Relaxed structures from a DFT study of interstitial H near the interface of SiO2 on Si(111)

They can include metastable forms and reference structures, such as a clean host or a free molecule. Learned potentials proposed many of the starting structures, and made any amorphous part.

A periodic cell (H7O85Si182, charge -1), relaxed in r2SCAN:
274
Lattice="11.5491 0 0 0 13.3358 0 -0.2515 0.7446 30.4363" pbc="T T T"
Si 5.854 10.452 0.376
Si 9.573 3.628 0.561
Si 7.656 0.239 0.665
Si 11.463 0.266 0.703
Si 1.983 3.461 0.742
Si 0.059 6.927 0.736
Si 1.927 10.237 0.732
Si 9.597 10.217 0.727
Si 3.82 0.377 0.771
Si 5.702 3.61 0.835
Si 3.797 6.991 0.751
Si 7.634 6.866 0.905
Si 7.683 2.486 1.412
Si 11.488 2.499 1.435
Si 3.93 9.233 1.44
Si 1.886 12.497 1.411
Si 1.936 5.739 1.463
Si 9.643 5.811 1.47
Si -0.007 9.154 1.512
Si 7.597 9.158 1.451
Si 5.727 12.513 1.463
Si 9.562 12.454 1.48
Si 5.672 5.822 1.607
Si 3.846 2.491 1.741
Si 7.671 2.47 3.797
Si 11.498 2.485 3.815
Si 1.9 5.774 3.834
Si 9.615 5.794 3.834
Si 3.83 9.144 3.795
Si 7.663 9.115 3.812
Si 1.879 12.483 3.792
Si 5.718 12.475 3.822
Si 9.571 12.464 3.834
Si 5.705 5.814 3.932
Si 11.515 9.127 3.856
Si 3.819 2.475 4.034
Si 1.851 1.347 4.648
Si 9.58 1.357 4.609
Si -0.031 4.688 4.64
Si 7.667 4.694 4.606
Si 1.908 8.018 4.594
Si 9.582 8.021 4.63
Si 7.642 11.342 4.605
Si 3.793 11.36 4.611
Si 11.507 11.364 4.607
Si 5.767 1.342 4.659
Si 3.796 4.707 4.726
Si 5.731 8.05 4.651
Si 1.855 1.349 7.009
Si 5.749 1.351 7.007
Si 9.575 1.36 6.973
Si -0.039 4.695 6.992
Si 7.664 4.7 6.966
Si 1.888 8.019 6.955
Si 5.729 8.041 7.001
Si 9.582 8.021 6.992
Si -0.051 11.363 6.966
Si 3.793 11.367 6.977
Si 7.651 11.355 6.966
Si 3.798 4.703 7.054
Si 1.864 10.24 7.748
Si 7.662 0.232 7.776
Si 11.478 0.236 7.789
Si 3.8 0.251 7.781
Si 1.867 3.576 7.793
Si 5.745 3.584 7.764
Si 9.576 3.585 7.756
Si -0.035 6.921 7.771
Si 3.802 6.932 7.791
Si 7.648 6.92 7.781
Si 5.721 10.264 7.776
Si 9.575 10.251 7.768
Si 3.795 0.256 10.15
Si 1.867 3.584 10.141
Si 5.748 3.587 10.111
Si 9.572 3.591 10.105
Si -0.035 6.923 10.129
Si 3.798 6.923 10.135
Si 7.641 6.924 10.146
Si 1.851 10.234 10.105
Si 5.72 10.263 10.134
Si 9.573 10.257 10.136
Si -0.08 13.573 10.148
Si 7.649 13.571 10.128
Si -0.072 2.473 10.898
Si 3.815 2.505 10.896
Si 7.663 2.459 10.895
Si 1.882 5.805 10.933
Si 5.709 5.797 10.924
Si 9.582 5.818 10.89
Si 3.783 9.148 10.892
Si 7.647 9.156 10.925
Si 1.855 12.451 10.889
Si 5.721 12.477 10.942
Si -0.069 9.133 10.951
Si 9.543 12.469 10.969
Si -0.07 2.478 13.241
Si 3.826 2.535 13.244
Si 7.674 2.456 13.243
Si 9.591 5.822 13.235
Si 3.773 9.148 13.233
Si 1.842 12.437 13.236
Si 1.89 5.809 13.293
Si 5.697 5.789 13.285
Si -0.087 9.125 13.329
Si 7.647 9.162 13.289
Si 5.713 12.48 13.309
Si 9.513 12.479 13.343
Si 1.897 1.363 13.859
Si 5.725 1.398 14.03
Si -0.048 4.697 14.034
Si 7.672 4.689 13.951
Si 5.704 8.037 13.969
Si 3.774 11.352 14.042
Si 9.581 1.38 14.126
Si 1.876 8.031 14.073
Si 9.519 8.002 14.132
Si -0.11 11.365 14.076
Si 3.778 4.719 14.203
Si 7.595 11.351 14.2
Si 1.931 1.343 16.144
Si 7.691 4.656 16.266
Si 5.691 8.039 16.288
Si 5.715 1.413 16.372
Si -0.025 4.714 16.38
Si 1.883 8.04 16.431
Si 3.735 11.34 16.391
Si 11.373 11.359 16.433
Si 9.607 1.406 16.519
Si 9.473 7.937 16.524
Si 7.542 11.335 16.624
Si 3.77 4.73 16.654
Si 3.803 13.581 17.048
Si 1.758 10.278 17.126
Si 0.066 13.617 17.079
Si 1.802 3.453 17.165
Si 5.798 3.638 17.179
Si 7.446 6.786 17.181
Si -0.043 6.929 17.182
Si 7.607 13.652 17.184
Si 9.613 3.677 17.251
Si 3.85 7.049 17.335
Si 5.551 10.155 17.298
Si 9.483 10.154 17.296
H 3.768 13.613 18.528
O 1.478 3.009 18.741
O 6.914 6.463 18.738
O 0.537 13.784 18.663
O 7.418 0.565 18.808
O 6.142 3.868 18.788
O 1.622 10.33 18.76
O 9.725 3.908 18.892
O 4.131 7.441 18.941
O 5.23 9.854 18.914
O 9.534 9.913 18.94
Si 0.147 6.831 19.512
Si 1.181 1.639 19.558
Si 6.557 5.167 19.678
H 1.182 5.846 19.902
Si 4.52 8.733 19.881
O 10.226 6.291 20.043
O 7.948 11.668 20.017
O 0.577 8.294 20.128
O 2.548 1.13 20.249
Si 9.517 4.828 20.223
Si 1.588 9.571 20.18
Si 8.014 13.273 20.156
Si 8.868 10.378 20.337
O 9.529 13.775 20.364
O 7.925 4.894 20.495
O 3.118 9.197 20.542
O 0.12 1.897 20.742
O 5.301 5.371 20.692
O 7.963 9.24 21.032
O 5.507 8.508 21.167
O 1.085 10.64 21.274
O 10.012 10.762 21.381
O 7.181 13.75 21.419
Si 10.621 0.894 21.459
O 10.168 4.175 21.528
O 4.767 1.402 21.554
Si 3.167 1.49 21.689
Si -0.174 11.289 22.033
O -0.172 12.904 21.979
O 2.728 2.991 22.128
Si 6.704 9.187 22.053
Si 5.179 5.528 22.303
Si 6.031 0.889 22.407
O 1.367 6.824 22.595
O 6.341 10.677 22.577
O 9.988 1.797 22.654
O 6.624 6.131 22.68
O 3.92 6.455 22.769
O 2.603 13.796 22.811
Si 10.434 3.355 22.881
H 0.588 7.239 22.971
O 5.117 4.128 23.112
O 6.635 2.044 23.345
O 0.428 3.398 23.259
O 5.569 13.015 23.342
Si 1.996 3.393 23.527
O 7.091 8.442 23.459
Si 2.532 6.353 23.625
O -0.157 10.794 23.556
Si 6.018 11.574 23.885
Si 7.014 6.925 24.019
O 9.701 4.056 24.12
O 2.435 4.816 24.082
Si 6.016 3.283 24.156
Si 2.243 0.708 24.383
O 8.421 6.366 24.624
O 2.371 2.294 24.65
O 2.209 10.897 24.741
O 4.754 10.998 24.7
O 0.716 13.632 24.665
O 7.239 4.085 24.811
Si 0.644 10.571 24.931
O 7.264 11.732 24.913
H 9.831 13.093 24.884
O 2.336 7.154 25.025
Si 8.655 4.805 25.07
O 5.793 6.645 25.064
O 0.55 9.021 25.312
O 3.284 13.214 25.289
O 5.064 2.804 25.367
Si 3.462 11.611 25.453
Si 11.085 13.075 25.633
O -0.005 11.559 26.035
Si 1.423 7.926 26.118
Si 7.434 12.002 26.511
O 9.136 4.727 26.609
Si 5.71 6.264 26.647
O 7.481 13.581 26.838
Si 5.075 3.237 26.93
O 5.777 4.695 27.008
O 0.275 7.122 26.957
O 3.574 11.326 27.028
O 8.833 11.325 26.972
O 10.933 13.974 26.952
O 7.019 6.995 27.202
O 2.418 8.555 27.223
O 4.323 6.772 27.261
O 6.186 11.381 27.3
O 3.602 3.305 27.558
O 8.45 2.486 27.676
O 10.556 9.371 27.748
O 5.888 2.14 27.775
O 10.93 3.157 27.795
O 1.554 1.759 27.929
Si 9.424 3.742 27.872
O 4.877 9.218 27.908
Si 4.818 10.839 27.949
Si 7.308 1.402 27.953
Si 3.75 8.072 28.016
Si -0.045 1.661 28.052
Si 10.864 7.801 28.089
Si 9.249 10.269 28.123
O 9.431 7.056 28.173
Si 7.925 7.629 28.346
O 8.001 9.239 28.256
Si 2.685 2.625 28.694
O 9.217 4.419 29.331
O 7.425 0.847 29.454
O 11.065 1.088 29.493
O 0.019 7.671 29.529
O 3.433 7.694 29.537
O 9.494 11.038 29.511
O 4.556 11.304 29.454
O 3.528 1.578 29.606
O 1.993 3.811 29.577
O 7.23 7.245 29.731
H 1.597 10.942 29.679
H 5.296 4.375 29.787
H 6.785 11.573 29.917

A periodic cell (H7O85Si182, charge -1), relaxed in r2SCAN:
274
Lattice="11.5491 0 0 0 13.3358 0 -0.2515 0.7446 30.4363" pbc="T T T"
Si 9.54 3.617 0.544
Si 7.639 0.214 0.643
Si 5.672 10.334 0.613
Si 11.453 0.279 0.678
Si 1.962 3.458 0.734
Si 3.753 6.923 0.733
Si 0.027 6.957 0.696
Si 9.727 10.213 0.668
Si 1.874 10.253 0.736
Si 3.794 0.384 0.763
Si 5.687 3.599 0.822
Si 7.604 6.83 0.819
Si 7.66 9.166 1.254
Si 7.658 2.464 1.408
Si 11.465 2.505 1.424
Si 9.623 5.815 1.438
Si 9.561 12.444 1.429
Si 1.866 12.509 1.415
Si 1.875 5.73 1.454
Si 3.81 9.16 1.478
Si 5.697 12.515 1.467
Si 5.655 5.812 1.59
Si 0.007 9.128 1.611
Si 3.828 2.495 1.738
Si 7.651 9.148 3.684
Si 7.661 2.469 3.79
Si 11.484 2.488 3.803
Si 1.877 5.77 3.826
Si 9.602 5.8 3.803
Si 3.813 9.144 3.833
Si 1.867 12.49 3.794
Si 5.713 12.487 3.826
Si 9.571 12.464 3.793
Si 5.694 5.814 3.914
Si -0.018 9.122 3.922
Si 3.807 2.479 4.029
Si 1.838 1.355 4.645
Si 9.572 1.351 4.594
Si 7.66 4.697 4.59
Si 11.496 4.691 4.633
Si 1.906 7.998 4.632
Si 9.551 8.033 4.585
Si 5.75 8.059 4.609
Si 7.643 11.345 4.569
Si 3.783 11.374 4.611
Si 11.497 11.372 4.613
Si 5.757 1.353 4.659
Si 3.782 4.713 4.714
Si 7.648 11.352 6.94
Si 1.847 1.354 7.005
Si 5.742 1.352 7.004
Si 9.569 1.36 6.96
Si -0.051 4.697 6.983
Si 3.792 4.706 7.043
Si 7.657 4.703 6.951
Si 1.892 8.013 6.978
Si 5.737 8.049 6.971
Si 9.557 8.03 6.958
Si -0.059 11.373 6.968
Si 3.788 11.37 6.976
Si 9.566 3.585 7.747
Si -0.054 6.926 7.75
Si 1.857 10.243 7.746
Si 7.657 0.229 7.76
Si 11.47 0.244 7.791
Si 3.792 0.255 7.778
Si 1.859 3.582 7.785
Si 5.739 3.587 7.754
Si 3.814 6.932 7.785
Si 7.641 6.921 7.772
Si 5.721 10.266 7.763
Si 9.567 10.252 7.756
Si 3.791 0.257 10.146
Si 1.863 3.587 10.132
Si 5.745 3.589 10.102
Si 9.566 3.593 10.098
Si -0.047 6.927 10.112
Si 3.805 6.924 10.129
Si 7.638 6.926 10.139
Si 1.848 10.237 10.102
Si 5.72 10.264 10.123
Si 9.569 10.259 10.126
Si -0.084 13.578 10.148
Si 7.646 13.569 10.115
Si -0.077 2.478 10.894
Si 3.812 2.507 10.888
Si 7.659 2.457 10.885
Si 1.877 5.811 10.914
Si 5.71 5.796 10.922
Si 9.578 5.82 10.887
Si -0.074 9.134 10.942
Si 3.783 9.151 10.883
Si 7.646 9.157 10.92
Si 1.851 12.453 10.886
Si 5.72 12.477 10.934
Si 9.539 12.469 10.963
Si -0.073 2.481 13.237
Si 3.825 2.536 13.236
Si 7.672 2.456 13.236
Si 9.591 5.826 13.236
Si 3.773 9.149 13.225
Si 1.84 12.438 13.232
Si 1.887 5.811 13.279
Si 5.699 5.789 13.281
Si -0.09 9.126 13.323
Si 7.649 9.162 13.284
Si 5.716 12.481 13.303
Si 9.511 12.479 13.339
Si 1.895 1.365 13.85
Si 7.674 4.689 13.948
Si 5.723 1.399 14.025
Si -0.047 4.699 14.033
Si 5.704 8.038 13.961
Si 3.775 11.354 14.034
Si 9.579 1.381 14.123
Si 1.874 8.031 14.061
Si 9.519 8.006 14.138
Si -0.111 11.365 14.072
Si 3.776 4.721 14.192
Si 7.596 11.349 14.199
Si 1.931 1.343 16.134
Si 7.695 4.657 16.263
Si 5.694 8.04 16.279
Si 5.716 1.413 16.368
Si -0.02 4.712 16.382
Si 1.883 8.037 16.418
Si 3.739 11.342 16.382
Si 11.375 11.359 16.43
Si 9.606 1.406 16.517
Si 9.479 7.942 16.537
Si 3.772 4.73 16.642
Si 7.549 11.329 16.624
Si 3.801 13.583 17.041
Si 1.764 10.276 17.112
Si 0.067 13.618 17.072
Si 1.811 3.449 17.162
Si 5.801 3.64 17.173
Si 7.448 6.788 17.177
Si -0.037 6.926 17.186
Si 7.606 13.645 17.178
Si 9.616 3.677 17.253
Si 3.85 7.049 17.321
Si 5.553 10.154 17.291
Si 9.493 10.16 17.319
H 3.758 13.62 18.521
O 1.51 2.996 18.737
O 6.91 6.468 18.729
O 1.64 10.318 18.744
O 0.537 13.786 18.653
O 7.412 0.545 18.799
O 6.138 3.875 18.782
O 9.725 3.91 18.893
O 4.126 7.441 18.925
O 5.229 9.851 18.903
O 9.561 9.945 18.965
Si 0.15 6.832 19.52
Si 1.183 1.632 19.557
Si 6.55 5.175 19.674
H 1.181 5.846 19.918
Si 4.524 8.727 19.872
O 10.224 6.294 20.036
O 0.581 8.298 20.122
O 7.962 11.672 20.056
Si 9.514 4.832 20.225
Si 1.597 9.573 20.171
Si 8.019 13.28 20.157
O 2.528 1.091 20.265
O 9.536 13.781 20.337
Si 8.892 10.387 20.373
O 7.92 4.9 20.487
O 3.125 9.192 20.537
O 0.108 1.917 20.72
O 5.29 5.385 20.68
O 7.976 9.24 21.038
O 5.522 8.488 21.143
O 1.094 10.657 21.244
Si 10.62 0.904 21.441
O 10.028 10.755 21.436
O 7.194 13.794 21.408
O 4.765 1.421 21.514
O 10.163 4.187 21.534
Si 3.167 1.473 21.693
Si 6.703 9.179 22.046
Si -0.141 11.308 22.044
O -0.158 12.921 21.952
O 2.706 2.97 22.119
Si 5.163 5.537 22.294
Si 6.016 0.895 22.382
O 9.971 1.798 22.631
O 1.353 6.868 22.626
O 6.304 10.66 22.555
O 6.613 6.129 22.671
O 3.908 6.462 22.769
O 2.652 13.781 22.84
Si 10.424 3.349 22.88
H 0.612 7.33 23.025
O 5.098 4.126 23.08
O 0.416 3.372 23.264
O 5.528 13.001 23.27
O 6.595 2.03 23.357
Si 1.986 3.381 23.522
O 7.089 8.436 23.451
Si 2.522 6.36 23.637
O -0.036 10.853 23.571
Si 6.028 11.591 23.854
Si 7.011 6.92 24.012
Si 5.986 3.291 24.14
O 9.691 4.039 24.124
O 2.417 4.813 24.054
Si 2.273 0.704 24.408
O 8.416 6.352 24.611
O 2.382 2.296 24.651
O 4.8 11.04 24.737
O 0.742 13.631 24.664
O 7.219 4.083 24.783
O 7.327 11.804 24.793
O 2.29 10.869 24.895
H 9.87 13.069 24.862
Si 0.706 10.582 24.976
Si 8.635 4.792 25.06
O 5.785 6.632 25.051
O 2.335 7.124 25.058
O 0.578 9.017 25.276
O 5.03 2.853 25.361
O 3.301 13.23 25.351
Si 3.538 11.636 25.553
Si 11.11 13.062 25.631
Si 1.419 7.934 26.129
O 0.062 11.577 26.067
Si 7.547 11.936 26.412
O 9.084 4.687 26.607
Si 5.734 6.285 26.643
O 8.948 11.249 26.79
O 7.454 13.499 26.846
Si 5.094 3.263 26.927
O 10.938 13.993 26.93
O 5.807 4.716 27.023
O 0.27 7.172 26.987
O 6.316 11.158 27.092
O 3.745 11.392 27.14
O 7.041 7.047 27.153
O 2.445 8.583 27.206
O 4.348 6.793 27.264
O 3.632 3.334 27.585
O 10.376 9.381 27.63
O 5.913 2.136 27.726
O 8.485 2.401 27.678
O 10.929 3.173 27.788
Si 7.304 1.347 27.924
O 1.563 1.786 27.897
Si 9.403 3.706 27.859
Si -0.037 1.677 28.023
Si 3.735 8.064 28.032
Si 5.029 10.804 27.953
Si 10.795 7.902 28.054
O 4.863 9.206 28.079
O 9.441 7.004 28.199
Si 7.947 7.611 28.345
Si 9.12 10.434 28.257
O 7.992 9.204 28.426
Si 2.687 2.638 28.682
H 8.106 11.427 28.934
O 9.17 4.365 29.325
O 7.356 0.82 29.444
O 11.093 1.101 29.473
O 3.358 7.624 29.531
O -0.023 7.806 29.512
O 5.12 11.391 29.452
O 3.511 1.576 29.601
O 1.985 3.812 29.575
O 10.101 10.748 29.605
O 7.203 7.094 29.686
H 1.59 10.927 29.685
H 5.279 4.36 29.776

A periodic cell (H7O85Si182, charge -1), relaxed in r2SCAN:
274
Lattice="11.5491 0 0 0 13.3358 0 -0.2515 0.7446 30.4363" pbc="T T T"
Si 9.467 3.595 0.509
Si 7.753 0.308 0.682
Si 11.482 0.263 0.697
Si 3.785 0.415 0.708
Si 1.931 3.479 0.72
Si 0.034 6.903 0.725
Si 3.769 6.955 0.734
Si 1.872 10.288 0.72
Si 5.631 10.34 0.657
Si 9.6 10.279 0.655
Si 5.68 3.606 0.833
Si 7.614 6.857 0.841
Si 7.607 9.175 1.335
Si 11.429 2.513 1.382
Si 9.61 5.789 1.437
Si 1.892 12.529 1.447
Si 5.738 12.574 1.353
Si 7.634 2.503 1.513
Si 1.905 5.738 1.482
Si 11.503 9.147 1.467
Si 3.776 9.174 1.519
Si 9.591 12.47 1.521
Si 5.661 5.824 1.586
Si 3.804 2.511 1.716
Si 7.633 9.169 3.737
Si 5.722 12.522 3.75
Si 11.47 2.501 3.775
Si 1.884 5.786 3.843
Si 9.593 5.806 3.805
Si 11.491 9.151 3.823
Si 1.877 12.504 3.812
Si 7.649 2.505 3.86
Si 5.692 5.832 3.916
Si 3.789 9.167 3.861
Si 9.584 12.479 3.857
Si 3.797 2.493 4.011
Si 1.827 1.377 4.638
Si 9.571 1.378 4.618
Si 7.653 4.73 4.626
Si 11.494 4.7 4.625
Si 1.863 8.027 4.605
Si 9.548 8.045 4.574
Si 5.726 8.072 4.625
Si -0.039 11.374 4.62
Si 3.807 11.407 4.605
Si 7.627 11.38 4.576
Si 5.741 1.363 4.66
Si 3.785 4.721 4.718
Si 7.638 11.372 6.945
Si 1.841 1.369 7.001
Si 5.731 1.361 7.005
Si 9.57 1.376 6.977
Si -0.054 4.708 6.979
Si 3.791 4.716 7.045
Si 7.653 4.728 6.977
Si 1.867 8.035 6.96
Si 9.558 8.045 6.952
Si 5.726 8.063 6.983
Si -0.052 11.373 6.973
Si 3.797 11.391 6.973
Si 1.866 10.257 7.747
Si 7.652 0.247 7.765
Si 3.785 0.27 7.784
Si 11.471 0.251 7.79
Si 1.856 3.594 7.785
Si 5.736 3.597 7.759
Si 9.566 3.602 7.757
Si -0.061 6.937 7.751
Si 3.795 6.947 7.772
Si 7.639 6.944 7.781
Si 5.718 10.281 7.772
Si 9.563 10.267 7.752
Si -0.082 0.248 10.148
Si 1.862 3.596 10.133
Si 5.744 3.597 10.106
Si 9.567 3.605 10.106
Si -0.049 6.937 10.113
Si 3.796 6.935 10.12
Si 7.638 6.942 10.146
Si 1.852 10.246 10.103
Si 5.72 10.275 10.131
Si 9.567 10.269 10.124
Si 7.645 13.581 10.119
Si 3.788 0.268 10.151
Si -0.077 2.484 10.896
Si 3.811 2.517 10.893
Si 7.659 2.468 10.89
Si 1.875 5.819 10.915
Si 5.706 5.808 10.915
Si 9.577 5.831 10.892
Si -0.074 9.145 10.94
Si 3.783 9.158 10.886
Si 7.647 9.17 10.928
Si 1.851 12.461 10.891
Si 5.719 12.489 10.938
Si 9.539 12.479 10.963
Si -0.07 2.485 13.239
Si 3.827 2.542 13.24
Si 7.675 2.462 13.24
Si 9.594 5.833 13.24
Si 3.776 9.153 13.226
Si 1.843 12.443 13.235
Si 1.888 5.815 13.278
Si 5.7 5.795 13.277
Si -0.088 9.133 13.321
Si 7.651 9.17 13.29
Si 5.718 12.487 13.305
Si 9.514 12.485 13.341
Si 1.897 1.369 13.854
Si 7.675 4.696 13.947
Si 5.726 1.404 14.028
Si -0.044 4.702 14.035
Si 5.707 8.043 13.961
Si 3.778 11.358 14.034
Si 9.582 1.385 14.127
Si 1.875 8.034 14.057
Si 9.522 8.013 14.143
Si -0.109 11.37 14.074
Si 3.778 4.726 14.193
Si 7.599 11.356 14.204
Si 1.935 1.343 16.138
Si 7.702 4.658 16.263
Si 5.698 8.038 16.279
Si 5.722 1.412 16.371
Si -0.014 4.712 16.385
Si 1.885 8.034 16.412
Si 3.747 11.343 16.38
Si 11.382 11.361 16.432
Si 9.61 1.406 16.523
Si 9.481 7.944 16.542
Si 3.777 4.728 16.642
Si 7.554 11.331 16.63
Si 3.806 13.583 17.043
Si 1.773 10.273 17.104
Si 0.073 13.619 17.077
Si 1.816 3.448 17.167
Si 5.808 3.639 17.171
Si 7.45 6.786 17.18
Si -0.034 6.927 17.186
Si 7.611 13.645 17.188
Si 9.623 3.676 17.257
Si 3.852 7.046 17.316
Si 5.558 10.151 17.292
Si 9.5 10.163 17.321
H 3.763 13.617 18.522
O 1.519 2.993 18.743
O 6.907 6.463 18.73
O 1.661 10.307 18.736
O 0.547 13.784 18.657
O 7.417 0.542 18.81
O 6.154 3.866 18.777
O 9.739 3.908 18.895
O 4.124 7.434 18.921
O 5.232 9.844 18.902
O 9.577 9.954 18.968
Si 0.163 6.829 19.519
Si 1.196 1.628 19.564
Si 6.56 5.165 19.674
H 1.202 5.846 19.904
Si 4.53 8.716 19.87
O 10.243 6.286 20.044
O 0.592 8.296 20.121
O 7.976 11.673 20.069
Si 9.528 4.826 20.231
Si 1.611 9.569 20.165
Si 8.028 13.282 20.169
O 2.542 1.087 20.268
O 9.545 13.787 20.344
Si 8.903 10.385 20.377
O 7.933 4.9 20.483
O 3.135 9.186 20.542
O 0.123 1.909 20.731
O 5.301 5.357 20.682
O 7.984 9.232 21.026
O 5.534 8.464 21.131
O 1.105 10.665 21.224
O 10.039 10.738 21.448
O 7.206 13.793 21.423
Si 10.628 0.903 21.451
O 4.77 1.382 21.545
O 10.165 4.177 21.542
Si 3.173 1.456 21.704
Si 6.713 9.155 22.035
Si -0.126 11.301 22.039
O -0.158 12.913 21.962
O 2.712 2.955 22.127
Si 5.174 5.505 22.297
Si 6.033 0.88 22.412
O 6.296 10.631 22.547
O 9.983 1.793 22.644
O 1.364 6.839 22.606
O 6.62 6.107 22.673
O 3.917 6.442 22.748
O 2.642 13.763 22.843
Si 10.424 3.348 22.897
H 0.592 7.249 23.001
O 5.091 4.104 23.094
O 0.421 3.377 23.269
O 5.582 12.975 23.309
O 6.596 2.023 23.38
O 7.11 8.415 23.435
Si 1.991 3.371 23.529
Si 2.537 6.341 23.616
O 0.008 10.829 23.56
Si 6.058 11.547 23.862
Si 7.021 6.902 24.01
O 9.692 4.038 24.137
O 2.425 4.804 24.063
Si 5.982 3.278 24.17
Si 2.275 0.691 24.413
O 8.423 6.35 24.626
O 2.38 2.282 24.654
O 0.752 13.599 24.683
O 7.208 4.111 24.759
O 4.828 11.019 24.761
O 7.372 11.683 24.797
O 2.313 10.841 24.932
H 9.877 13.036 24.852
O 5.784 6.651 25.047
O 2.37 7.138 25.024
Si 0.73 10.563 24.972
Si 8.63 4.78 25.083
O 0.57 9 25.296
O 3.315 13.217 25.34
O 5.038 2.845 25.397
Si 3.565 11.633 25.562
Si 11.107 13.039 25.636
Si 1.455 7.919 26.106
O 0.044 11.535 26.059
Si 7.578 11.973 26.397
O 9.066 4.683 26.627
Si 5.726 6.28 26.634
O 7.608 13.531 26.724
O 8.968 11.247 26.856
Si 5.079 3.271 26.969
O 5.813 4.726 27.018
O 0.323 7.106 26.957
O 10.932 13.93 26.952
O 3.791 11.417 27.149
O 7.028 7.062 27.152
O 2.448 8.58 27.203
O 6.408 11.192 27.182
O 4.336 6.774 27.266
O 8.187 2.414 27.492
O 3.579 3.428 27.558
O 1.476 1.915 27.827
O 5.793 2.17 27.85
Si 9.173 3.59 27.849
O 10.635 9.351 27.81
O 10.713 3.063 27.909
O 4.922 9.19 27.929
Si 5.069 10.801 27.943
Si 7.113 1.167 28.034
Si -0.099 1.643 28.048
Si 3.766 8.08 28.003
O 9.456 7.036 28.143
Si 10.899 7.761 28.086
Si 9.318 10.269 28.084
Si 7.957 7.627 28.309
O 8.08 9.238 28.299
Si 2.62 2.719 28.632
H 6.21 13.398 28.567
O 8.966 4.325 29.314
O 9.485 11.128 29.446
O 11.207 0.964 29.496
O 0.04 7.59 29.532
O 3.411 7.725 29.53
O 5.08 11.228 29.488
O 7.885 1.215 29.556
O 3.382 1.619 29.565
O 1.944 3.894 29.554
O 7.232 7.218 29.68
H 1.645 10.996 29.665
H 5.329 4.357 29.784
